Relaxed surfaces of Ba7B30 (P4/mmm)

Miller indices refer to the conventional cell with roughly a = 4.3 Å, c = 27.2 Å. A slab's termination, or an adsorbate's site, needn't be the most stable one. Unless it was free, the lattice is the bulk crystal's, which may come from another functional.

A (001) slab (30 B and 7 Ba atoms), relaxed in r2SCAN with the first 26 atoms held:
37
Lattice="4.268 0 0 0 4.268 0 0 0 40.0347" pbc="T T F"
B 2.134 2.134 12.944
B 2.134 0.877 14.198
B 0.877 2.134 14.198
B 3.391 2.134 14.198
B 2.134 3.391 14.198
B 2.134 2.134 15.454
Ba 0 0 16.34
B 2.134 2.134 17.208
B 2.134 0.878 18.464
B 0.878 2.134 18.464
B 3.39 2.134 18.464
B 2.134 3.39 18.464
B 2.134 2.134 19.72
Ba 0 0 20.589
B 2.134 2.134 21.475
B 2.134 0.877 22.73
B 0.877 2.134 22.73
B 3.391 2.134 22.73
B 2.134 3.391 22.73
B 2.134 2.134 23.985
Ba 0 0 24.841
B 2.134 2.134 25.743
B 2.134 0.879 27.006
B 0.879 2.134 27.006
B 3.389 2.134 27.006
B 2.134 3.389 27.006
Ba 0 0 7.822
B 2.134 2.134 8.654
B 2.134 0.879 9.92
B 0.879 2.134 9.92
B 3.389 2.134 9.92
B 2.134 3.389 9.92
B 2.134 2.134 11.183
Ba 0 0 12.071
B 2.134 2.134 28.281
Ba 0 0 28.994
Ba 2.134 2.134 31.875

A (100) slab (90 B and 21 Ba atoms), relaxed in r2SCAN:
111
Lattice="4.268 0 0 0 27.3407 0 0 0 28.6039" pbc="T T F"
Ba 0 16.998 7.802
Ba 0 21.176 7.813
Ba 0 25.455 7.926
B 2.134 18.95 8.589
B 2.134 23.204 8.706
B 2.134 0.053 8.91
B 2.134 4.383 9.184
B 2.134 8.784 9.359
Ba 2.134 12.946 9.481
B 2.134 17.659 9.806
B 0.88 18.924 9.861
B 3.388 18.924 9.861
B 2.134 20.172 9.883
B 2.134 21.915 9.943
B 2.134 1.325 10.045
B 0.877 23.162 9.973
B 3.391 23.162 9.973
B 2.134 24.403 10.022
B 0.86 0.064 10.074
B 3.408 0.064 10.074
B 2.134 3.035 10.1
B 2.134 26.121 10.087
B 0.83 4.366 10.152
B 3.438 4.366 10.152
B 2.134 5.683 10.169
B 2.134 7.38 10.232
B 0.83 8.687 10.311
B 3.438 8.687 10.311
B 2.134 10.059 10.378
B 2.134 18.864 11.115
B 2.134 23.121 11.241
B 2.134 0.043 11.294
B 2.134 4.335 11.324
B 2.134 8.645 11.472
Ba 0 16.734 11.895
Ba 0 20.999 12.066
Ba 0 2.154 12.174
Ba 0 25.243 12.158
Ba 0 6.449 12.291
Ba 0 10.68 12.428
B 2.134 18.809 12.872
B 2.134 23.086 13.003
B 2.134 0.022 13.065
B 2.134 4.3 13.105
B 2.134 8.61 13.249
B 2.134 17.493 14.076
B 0.876 18.768 14.115
B 3.392 18.768 14.115
B 2.134 20.037 14.162
B 2.134 21.803 14.225
B 0.873 0 14.302
B 3.395 0 14.302
B 2.134 1.263 14.319
B 2.134 3.019 14.33
Ba 2.134 13.67 14.302
B 0.875 23.063 14.252
B 3.393 23.063 14.252
B 2.134 24.322 14.274
B 2.134 26.078 14.285
B 0.875 4.278 14.352
B 3.393 4.278 14.352
B 2.134 5.538 14.379
B 2.134 7.303 14.442
B 0.876 8.573 14.489
B 3.392 8.573 14.489
B 2.134 9.847 14.528
B 2.134 18.731 15.355
B 2.134 23.04 15.499
B 2.134 27.319 15.539
B 2.134 4.255 15.601
B 2.134 8.532 15.732
Ba 0 16.661 16.175
Ba 0 20.892 16.313
Ba 0 2.097 16.446
Ba 0 25.187 16.43
Ba 0 6.342 16.538
Ba 0 10.607 16.709
B 2.134 18.696 17.132
B 2.134 23.006 17.28
B 2.134 27.298 17.31
B 2.134 4.219 17.363
B 2.134 8.477 17.489
B 2.134 17.282 18.226
B 0.83 18.654 18.292
B 3.438 18.654 18.292
B 2.134 19.961 18.371
B 2.134 21.658 18.435
B 2.134 1.22 18.517
B 0.83 22.975 18.452
B 3.438 22.975 18.452
B 2.134 24.305 18.504
B 0.86 27.277 18.53
B 3.408 27.277 18.53
B 2.134 2.938 18.581
B 0.877 4.179 18.631
B 3.391 4.179 18.631
B 2.134 26.016 18.559
B 2.134 5.425 18.661
B 2.134 7.168 18.721
B 0.88 8.417 18.743
B 3.388 8.417 18.743
B 2.134 9.682 18.798
Ba 2.134 14.395 19.123
B 2.134 18.557 19.245
B 2.134 22.958 19.42
B 2.134 27.288 19.694
B 2.134 4.137 19.898
B 2.134 8.391 20.015
Ba 0 1.886 20.678
Ba 0 6.165 20.791
Ba 0 10.342 20.802

A (102) slab (90 B and 21 Ba atoms), relaxed in r2SCAN:
111
Lattice="4.268 0 0 0 28.6422 0 0 0 31.4345" pbc="T T F"
B 2.134 17.623 8.088
B 2.134 16.113 8.665
B 0.836 17.431 9.03
B 3.432 17.431 9.03
B 2.134 18.661 9.404
B 2.134 21.84 9.419
B 2.134 20.284 9.889
Ba 0 14.806 10.086
B 2.134 17.084 10.159
B 0.831 21.524 10.336
B 3.437 21.524 10.336
Ba 0 28.139 10.37
B 2.134 25.984 10.65
B 2.134 22.782 10.749
B 2.134 24.404 11.271
Ba 2.134 11.607 11.417
B 2.134 21.147 11.447
Ba 0 18.809 11.613
Ba 0 3.532 11.706
B 0.859 25.581 11.731
B 3.409 25.581 11.731
B 2.134 16.452 11.794
B 2.134 1.346 11.869
B 2.134 26.785 12.182
B 2.134 14.842 12.567
B 2.134 28.418 12.702
Ba 0 7.416 12.881
B 2.134 25.186 12.88
B 0.875 16.051 12.964
B 3.393 16.051 12.964
Ba 0 22.884 12.979
B 0.878 0.958 13.076
B 3.39 0.958 13.076
B 2.134 20.551 13.125
B 2.134 5.373 13.188
B 2.134 17.258 13.371
B 2.134 2.141 13.471
B 2.134 18.949 13.904
B 2.134 3.8 14
B 2.134 15.667 14.16
B 2.134 0.566 14.281
B 0.876 20.145 14.307
B 3.392 20.145 14.307
B 0.88 4.993 14.393
B 3.388 4.993 14.393
Ba 0 13.493 14.383
Ba 0 26.898 14.428
B 2.134 24.593 14.549
B 2.134 21.337 14.715
B 2.134 6.219 14.751
B 2.134 22.997 15.3
B 2.134 19.743 15.488
B 2.134 4.627 15.591
Ba 0 17.458 15.644
Ba 2.134 9.869 15.717
B 0.873 24.191 15.717
B 3.395 24.191 15.717
Ba 0 2.281 15.79
B 2.134 15.111 15.843
B 2.134 28.638 15.946
B 2.134 25.384 16.134
B 2.134 13.52 16.683
B 2.134 27.044 16.719
B 2.134 23.788 16.885
B 0.88 14.746 17.042
B 3.388 14.746 17.042
Ba 0 21.483 17.006
Ba 0 6.245 17.052
B 0.876 28.236 17.128
B 3.392 28.236 17.128
B 2.134 19.173 17.153
B 2.134 4.072 17.274
B 2.134 15.939 17.435
B 2.134 0.789 17.531
B 2.134 17.597 17.963
B 2.134 2.481 18.064
B 2.134 14.366 18.247
B 2.134 27.83 18.309
B 0.878 18.78 18.359
B 3.39 18.78 18.359
B 0.875 3.688 18.471
B 3.393 3.688 18.471
Ba 0 25.497 18.455
Ba 0 12.323 18.554
B 2.134 23.195 18.554
B 2.134 19.963 18.732
B 2.134 4.897 18.867
B 2.134 21.596 19.253
B 2.134 3.287 19.64
B 2.134 18.393 19.565
Ba 0 16.206 19.729
B 0.859 22.8 19.703
B 3.409 22.8 19.703
Ba 0 0.93 19.821
Ba 2.134 8.132 20.018
B 2.134 27.234 19.987
B 2.134 23.977 20.164
B 2.134 25.599 20.686
B 2.134 22.397 20.784
Ba 0 20.242 21.065
B 0.831 26.857 21.099
B 3.437 26.857 21.099
B 2.134 2.655 21.276
Ba 0 4.932 21.349
B 2.134 28.097 21.545
B 2.134 1.077 22.03
B 2.134 26.541 22.015
B 0.836 2.307 22.404
B 3.432 2.307 22.404
B 2.134 3.626 22.77
B 2.134 2.116 23.346

A (102) slab (150 B and 35 Ba atoms), relaxed in r2SCAN:
185
Lattice="4.268 0 0 0 28.6422 0 0 0 39.5825" pbc="T T F"
B 2.134 17.582 8.19
B 2.134 16.078 8.784
B 0.835 17.4 9.133
B 3.433 17.4 9.133
B 2.134 18.631 9.496
B 2.134 21.801 9.482
B 2.134 20.253 9.971
Ba 0 14.809 10.237
B 2.134 17.065 10.267
Ba 0 28.106 10.334
B 0.831 21.497 10.403
B 3.437 21.497 10.403
B 2.134 25.94 10.649
B 2.134 22.754 10.802
B 2.134 24.377 11.296
Ba 2.134 11.68 11.451
B 2.134 21.13 11.52
Ba 0 3.515 11.602
Ba 0 18.804 11.718
B 0.857 25.561 11.733
B 3.411 25.561 11.733
B 2.134 1.329 11.787
B 2.134 16.46 11.911
B 2.134 26.774 12.16
B 2.134 28.413 12.646
Ba 0 7.403 12.729
B 2.134 14.859 12.691
B 2.134 25.186 12.89
B 0.878 0.959 13
B 3.39 0.959 13
Ba 0 22.88 13.039
B 2.134 5.372 13.063
B 0.875 16.068 13.084
B 3.392 16.068 13.084
B 2.134 20.559 13.212
B 2.134 2.146 13.377
B 2.134 17.277 13.483
B 2.134 3.809 13.888
B 2.134 18.969 14.011
B 2.134 0.583 14.211
B 0.88 5.006 14.273
B 3.388 5.006 14.273
B 2.134 15.692 14.282
B 0.876 20.169 14.399
B 3.392 20.169 14.399
Ba 0 26.915 14.407
Ba 0 13.519 14.511
B 2.134 6.235 14.619
B 2.134 24.616 14.563
B 2.134 21.366 14.793
B 2.134 23.034 15.35
B 2.134 4.648 15.473
Ba 2.134 9.838 15.573
B 2.134 19.782 15.59
Ba 0 2.309 15.689
B 0.876 24.232 15.746
B 3.392 24.232 15.746
Ba 0 17.492 15.771
B 2.134 0.039 15.879
B 2.134 15.154 15.96
B 2.134 25.429 16.137
B 2.134 27.099 16.685
B 2.134 13.563 16.769
Ba 0 6.292 16.923
B 2.134 23.844 16.933
Ba 0 21.545 17.099
B 0.877 28.296 17.07
B 3.391 28.296 17.07
B 2.134 4.109 17.162
B 0.879 14.774 17.157
B 3.389 14.774 17.157
B 2.134 19.239 17.262
B 2.134 0.848 17.455
B 2.134 15.977 17.539
B 2.134 2.525 17.978
B 2.134 17.657 18.072
B 2.134 27.91 18.265
B 0.878 3.731 18.359
B 3.39 3.731 18.359
B 2.134 14.386 18.352
Ba 0 25.599 18.439
B 0.877 18.853 18.458
B 3.391 18.853 18.458
Ba 0 12.186 18.564
B 2.134 23.307 18.6
B 2.134 4.947 18.738
B 2.134 20.049 18.847
B 2.134 21.722 19.398
B 2.134 3.351 19.554
Ba 0 1.012 19.745
B 2.134 18.466 19.652
Ba 2.134 8.597 19.791
Ba 0 16.183 19.838
B 0.877 22.919 19.791
B 3.391 22.919 19.791
B 2.134 27.371 19.931
B 2.134 13.844 20.028
B 2.134 24.115 20.184
B 2.134 25.788 20.736
B 2.134 12.248 20.844
Ba 0 5.009 21.018
B 2.134 22.53 20.982
Ba 0 20.238 21.144
B 0.877 26.985 21.125
B 3.391 26.985 21.125
B 2.134 2.809 21.23
B 0.878 13.464 21.224
B 3.39 13.464 21.224
B 2.134 17.927 21.317
B 2.134 28.18 21.51
B 2.134 14.67 21.604
B 2.134 1.218 22.043
B 2.134 16.347 22.128
B 2.134 26.598 22.321
B 0.879 2.421 22.425
B 3.389 2.421 22.425
B 2.134 13.086 22.421
B 0.877 17.541 22.512
B 3.391 17.541 22.512
Ba 0 24.292 22.484
B 2.134 21.993 22.649
Ba 0 10.902 22.659
B 2.134 3.632 22.814
B 2.134 18.738 22.898
B 2.134 20.408 23.445
B 2.134 2.041 23.623
B 2.134 17.156 23.704
B 0.876 21.606 23.837
B 3.392 21.606 23.837
Ba 0 28.345 23.811
Ba 0 14.885 23.893
Ba 2.134 7.357 24.009
B 2.134 26.055 23.993
B 2.134 12.547 24.109
B 2.134 22.803 24.232
B 2.134 24.471 24.79
B 2.134 10.96 24.964
B 2.134 21.221 25.019
Ba 0 3.676 25.071
Ba 0 18.922 25.175
B 0.876 25.668 25.184
B 3.392 25.668 25.184
B 2.134 1.502 25.3
B 0.88 12.189 25.31
B 3.388 12.189 25.31
B 2.134 16.612 25.371
B 2.134 26.868 25.572
B 2.134 13.386 25.694
B 2.134 28.56 26.1
B 2.134 15.049 26.205
B 2.134 25.278 26.371
B 0.875 1.127 26.499
B 3.392 1.127 26.499
B 2.134 11.823 26.519
Ba 0 22.957 26.544
B 0.878 16.236 26.583
B 3.39 16.236 26.583
B 2.134 20.651 26.692
B 2.134 2.336 26.892
Ba 0 9.792 26.853
B 2.134 17.424 26.936
B 2.134 19.063 27.423
B 2.134 0.734 27.672
B 2.134 15.866 27.796
B 0.857 20.276 27.85
B 3.411 20.276 27.85
Ba 0 27.033 27.864
Ba 0 13.68 27.98
Ba 2.134 5.515 28.131
B 2.134 24.707 28.062
B 2.134 21.46 28.286
B 2.134 23.083 28.781
B 2.134 19.897 28.933
Ba 0 17.731 29.248
B 0.831 24.34 29.179
B 3.437 24.34 29.179
B 2.134 0.13 29.316
Ba 0 2.386 29.346
B 2.134 25.584 29.611
B 2.134 24.036 30.101
B 2.134 27.206 30.086
B 0.835 28.438 30.449
B 3.433 28.438 30.449
B 2.134 1.117 30.798
B 2.134 28.255 31.392

A (203) slab (150 B and 35 Ba atoms), relaxed in r2SCAN with the first 108 atoms held:
185
Lattice="4.268 0 0 0 56.1605 0 0 0 30.4492" pbc="T T F"
B 0.877 49.574 12.174
B 3.391 49.574 12.174
B 2.134 25.848 12.292
B 2.134 31.509 12.328
B 2.134 45.126 12.421
Ba 0 4.262 12.523
B 2.134 50.797 12.461
Ba 0 23.579 12.662
B 2.134 33.221 12.729
Ba 0 42.955 12.816
B 2.134 2.008 12.896
B 2.134 52.505 12.861
B 2.134 15.606 12.987
B 2.134 21.294 13.029
B 0.879 34.451 13.016
B 3.389 34.451 13.016
B 0.878 53.728 13.147
B 3.39 53.728 13.147
B 0.879 16.845 13.277
B 3.389 16.845 13.277
B 2.134 30.001 13.265
B 2.134 35.689 13.306
B 2.134 49.288 13.398
B 2.134 54.951 13.433
Ba 0 8.34 13.478
B 2.134 18.074 13.565
Ba 0 27.717 13.631
B 2.134 0.498 13.833
Ba 0 47.033 13.771
B 2.134 6.17 13.872
B 2.134 19.786 13.966
B 2.134 25.448 14.001
B 0.877 1.721 14.119
B 3.391 1.721 14.119
B 2.134 44.725 14.133
B 2.134 34.164 14.238
Ba 2.134 39.445 14.186
B 0.877 21.007 14.252
B 3.391 21.007 14.252
B 2.134 2.943 14.405
B 2.134 53.442 14.37
B 2.134 16.559 14.499
B 2.134 22.23 14.538
Ba 0 31.856 14.601
Ba 0 51.173 14.74
B 2.134 4.654 14.806
Ba 0 14.389 14.894
B 2.134 23.938 14.938
B 2.134 29.601 14.974
B 0.879 5.884 15.094
B 3.389 5.884 15.094
B 2.134 43.2 15.065
B 2.134 48.888 15.106
B 0.878 25.161 15.225
B 3.39 25.161 15.225
B 2.134 1.435 15.343
B 2.134 7.122 15.384
B 0.879 44.439 15.355
B 3.389 44.439 15.355
B 2.134 20.721 15.475
B 2.134 26.384 15.511
Ba 0 35.934 15.555
B 2.134 45.668 15.643
Ba 0 55.31 15.709
Ba 0 18.466 15.849
B 2.134 28.092 15.911
B 2.134 33.764 15.95
B 2.134 47.38 16.044
B 2.134 53.041 16.079
B 2.134 16.158 16.211
B 0.877 29.315 16.197
B 3.391 29.315 16.197
B 2.134 5.598 16.316
Ba 2.134 10.878 16.263
B 0.877 48.601 16.33
B 3.391 48.601 16.33
B 2.134 24.875 16.448
B 2.134 30.536 16.483
B 2.134 44.152 16.577
B 2.134 49.824 16.616
Ba 0 3.289 16.678
Ba 0 22.606 16.818
B 2.134 32.248 16.884
Ba 0 41.982 16.972
B 2.134 51.532 17.016
B 2.134 1.035 17.052
B 2.134 14.633 17.143
B 2.134 20.321 17.184
B 0.879 33.478 17.172
B 3.389 33.478 17.172
B 0.878 52.755 17.302
B 3.39 52.755 17.302
B 0.879 15.872 17.433
B 3.389 15.872 17.433
B 2.134 29.028 17.421
B 2.134 34.716 17.462
Ba 0 7.367 17.633
B 2.134 48.315 17.553
B 2.134 53.978 17.589
B 2.134 17.101 17.721
Ba 0 26.743 17.787
Ba 0 46.06 17.926
B 2.134 5.197 18.028
B 2.134 55.686 17.989
B 2.134 18.813 18.122
B 2.134 24.475 18.157
B 0.877 0.748 18.275
B 3.391 0.748 18.275
B 2.134 17.899 8.269
Ba 0 44.265 8.63
B 2.134 16.453 8.997
B 0.835 17.804 9.225
B 3.433 17.804 9.225
B 2.134 22.209 9.2
B 2.134 19.059 9.478
Ba 0 28.558 9.493
Ba 0 48.074 9.677
B 2.134 20.711 9.819
Ba 2.134 40.934 9.827
B 2.134 26.434 9.984
B 2.134 45.741 9.984
B 0.831 21.988 10.144
B 3.437 21.988 10.144
B 2.134 17.571 10.382
B 2.134 23.273 10.429
Ba 0 32.755 10.46
Ba 0 15.336 10.572
Ba 0 52.134 10.624
B 2.134 24.931 10.773
B 2.134 30.57 10.796
B 2.134 44.197 10.87
B 2.134 49.871 10.938
B 0.86 26.146 11.108
B 3.408 26.146 11.108
B 0.877 45.438 11.207
B 3.391 45.438 11.207
B 2.134 21.717 11.289
B 2.134 27.387 11.428
Ba 0 36.773 11.374
B 2.134 46.666 11.49
Ba 0 0.12 11.604
Ba 0 19.426 11.684
B 2.134 29.075 11.772
B 2.134 34.735 11.791
B 2.134 48.36 11.888
B 2.134 54.013 11.925
Ba 2.134 12.374 11.98
B 0.878 30.294 12.033
B 3.39 30.294 12.033
B 2.134 17.125 12.077
B 2.134 15.606 18.402
B 0.834 20.083 18.353
B 3.434 20.083 18.353
B 2.134 33.202 18.376
B 2.134 52.502 18.43
B 2.134 2.05 18.54
Ba 2.134 37.96 18.53
B 2.134 21.347 18.626
Ba 0 30.912 18.769
B 2.134 3.699 18.909
Ba 0 50.301 18.875
B 2.134 22.957 19.014
B 2.134 0.575 19.242
B 0.833 4.957 19.165
B 3.435 4.957 19.165
B 2.134 28.652 19.159
B 2.134 19.887 19.316
B 0.833 24.221 19.315
B 3.435 24.221 19.315
B 2.134 6.306 19.381
B 2.134 25.487 19.608
Ba 0 35.008 19.879
B 2.134 27.108 20.002
B 2.134 4.859 20.118
B 2.134 32.773 20.068
B 2.134 23.998 20.26
B 0.832 28.375 20.305
B 3.436 28.375 20.305
B 2.134 29.647 20.633
B 2.134 31.293 20.981
B 0.835 32.549 21.228
B 3.433 32.549 21.228
B 2.134 28.146 21.25
B 2.134 33.901 21.444
B 2.134 32.459 22.184
